Relaxed surfaces of SnCa2O4 (Pbam)

Miller indices refer to the conventional cell with roughly a = 5.7 Å, b = 9.7 Å, c = 3.3 Å. A slab's termination, or an adsorbate's site, needn't be the most stable one. Unless it was free, the lattice is the bulk crystal's, which may come from another functional.

A (111) slab with H added as an adsorbate (12 Ca, 1 H, 24 O and 6 Sn atoms), relaxed in RPBE with the first 23 atoms held:
43
Lattice="6.734 0 0 1.648 10.3722 0 0 0 22.3994" pbc="T T F"
O 1.722 2.865 6.262
O 4.623 4.267 6.585
Ca 2.879 8.092 6.629
Ca 6.196 2.639 6.747
O 2.006 10.147 6.724
O 7.384 7.659 6.98
O 4.463 1.081 7.302
Sn 2.695 4.273 7.28
Sn 6.867 9.595 7.397
Ca 5.629 6.143 7.479
Ca 2.131 0.981 7.613
O 4.828 8.834 7.717
O 3.176 6.197 7.933
O 7.392 4.758 8.189
O 6.912 1.903 8.95
O 2.927 3.318 9.131
Ca 1.298 6.942 9.314
O 7.084 9.414 9.472
Ca 4.618 1.78 9.62
O 5.738 6.81 9.842
Sn 0.895 3.57 9.95
Sn 5.086 8.756 9.95
O 2.786 0.33 10.058
Ca 3.921 5.338 10.277
O 3.091 8.088 10.415
Ca 0.487 0.165 10.556
O 5.635 3.82 10.891
O 1.614 5.253 10.956
O 5.285 0.865 11.816
O 1.2 2.466 11.76
Ca 6.391 6.246 12.199
O 5.342 8.645 12.179
Ca 2.893 0.986 12.418
Sn 3.296 7.922 12.492
O 4.072 6.057 12.605
Sn 5.857 2.698 12.704
O 2.784 9.869 12.878
Ca 2.4 4.499 13.107
O 1.421 7.403 13.153
Ca 7.297 9.47 13.265
O 3.893 2.849 13.38
O 6.871 4.499 13.819
H 6.406 4.558 14.668

A (111) slab with H added as an adsorbate (12 Ca, 1 H, 24 O and 6 Sn atoms), relaxed in RPBE with the first 23 atoms held:
43
Lattice="6.734 0 0 1.648 10.3722 0 0 0 22.3994" pbc="T T F"
O 1.722 2.865 6.262
O 4.623 4.267 6.585
Ca 2.879 8.092 6.629
Ca 6.196 2.639 6.747
O 2.006 10.147 6.724
O 7.384 7.659 6.98
O 4.463 1.081 7.302
Sn 2.695 4.273 7.28
Sn 6.867 9.595 7.397
Ca 5.629 6.143 7.479
Ca 2.131 0.981 7.613
O 4.828 8.834 7.717
O 3.176 6.197 7.933
O 7.392 4.758 8.189
O 6.912 1.903 8.95
O 2.927 3.318 9.131
Ca 1.298 6.942 9.314
O 7.084 9.414 9.472
Ca 4.618 1.78 9.62
O 5.738 6.81 9.842
Sn 0.895 3.57 9.95
Sn 5.086 8.756 9.95
O 2.786 0.33 10.058
Ca 3.92 5.324 10.284
O 3.085 8.099 10.413
Ca 0.491 0.173 10.554
O 5.629 3.781 10.894
O 1.619 5.241 10.948
O 1.25 2.391 11.7
O 5.253 0.948 11.917
O 5.322 8.682 12.199
Ca 6.355 6.17 12.266
Ca 2.892 0.934 12.452
Sn 3.29 7.92 12.485
O 4.047 6.053 12.583
Sn 6.102 2.757 12.73
O 2.751 9.865 12.861
Ca 2.266 4.66 13.197
O 1.435 7.355 13.185
Ca 7.29 9.438 13.277
O 6.811 4.418 13.677
O 3.608 2.785 13.774
H 4.006 2.815 14.658

A (111) slab with H added as an adsorbate (12 Ca, 1 H, 24 O and 6 Sn atoms, net moment 1 μB), relaxed in RPBE with the first 23 atoms held:
43
Lattice="6.734 0 0 1.648 10.3722 0 0 0 22.3994" pbc="T T F"
O 1.722 2.865 6.262
O 4.623 4.267 6.585
Ca 2.879 8.092 6.629
Ca 6.196 2.639 6.747
O 2.006 10.147 6.724
O 7.384 7.659 6.98
O 4.463 1.081 7.302
Sn 2.695 4.273 7.28
Sn 6.867 9.595 7.397
Ca 5.629 6.143 7.479
Ca 2.131 0.981 7.613
O 4.828 8.834 7.717
O 3.176 6.197 7.933
O 7.392 4.758 8.189
O 6.912 1.903 8.95
O 2.927 3.318 9.131
Ca 1.298 6.942 9.314
O 7.084 9.414 9.472
Ca 4.618 1.78 9.62
O 5.738 6.81 9.842
Sn 0.895 3.57 9.95
Sn 5.086 8.756 9.95
O 2.786 0.33 10.058
Ca 3.922 5.316 10.294
O 3.086 8.099 10.411
Ca 0.494 0.177 10.554
O 5.637 3.778 10.9
O 1.625 5.238 10.946
O 1.255 2.382 11.686
O 5.246 0.949 11.901
O 5.322 8.678 12.197
Ca 6.362 6.172 12.261
Ca 2.892 0.947 12.461
Sn 3.291 7.922 12.481
O 4.048 6.059 12.592
Sn 6.141 2.744 12.741
O 2.752 9.864 12.855
Ca 2.276 4.66 13.227
O 1.437 7.367 13.18
Ca 7.288 9.447 13.266
O 6.821 4.438 13.663
O 3.441 2.739 13.867
H 3.968 2.776 14.679

A (111) slab (12 Ca, 24 O and 6 Sn atoms), relaxed in RPBE with the first 23 atoms held:
42
Lattice="6.734 0 0 1.648 10.3722 0 0 0 22.3994" pbc="T T F"
O 1.722 2.865 6.262
O 4.623 4.267 6.585
Ca 2.879 8.092 6.629
Ca 6.196 2.639 6.747
O 2.006 10.147 6.724
O 7.384 7.659 6.98
O 4.463 1.081 7.302
Sn 2.695 4.273 7.28
Sn 6.867 9.595 7.397
Ca 5.629 6.143 7.479
Ca 2.131 0.981 7.613
O 4.828 8.834 7.717
O 3.176 6.197 7.933
O 7.392 4.758 8.189
O 6.912 1.903 8.95
O 2.927 3.318 9.131
Ca 1.298 6.942 9.314
O 7.084 9.414 9.472
Ca 4.618 1.78 9.62
O 5.738 6.81 9.842
Sn 0.895 3.57 9.95
Sn 5.086 8.756 9.95
O 2.786 0.33 10.058
Ca 3.905 5.359 10.28
O 3.087 8.098 10.427
Ca 0.492 0.197 10.586
O 5.597 3.822 10.767
O 1.611 5.237 10.95
O 1.13 2.381 11.71
O 5.348 0.942 11.967
O 5.343 8.677 12.182
Ca 6.391 6.158 12.286
Ca 2.894 0.997 12.42
Sn 3.303 7.917 12.502
Sn 5.828 2.866 12.619
O 4.061 6.059 12.597
O 2.786 9.852 12.92
Ca 2.327 4.501 13.152
O 1.431 7.364 13.174
O 3.899 2.872 13.312
Ca 7.292 9.418 13.27
O 6.801 4.274 13.637
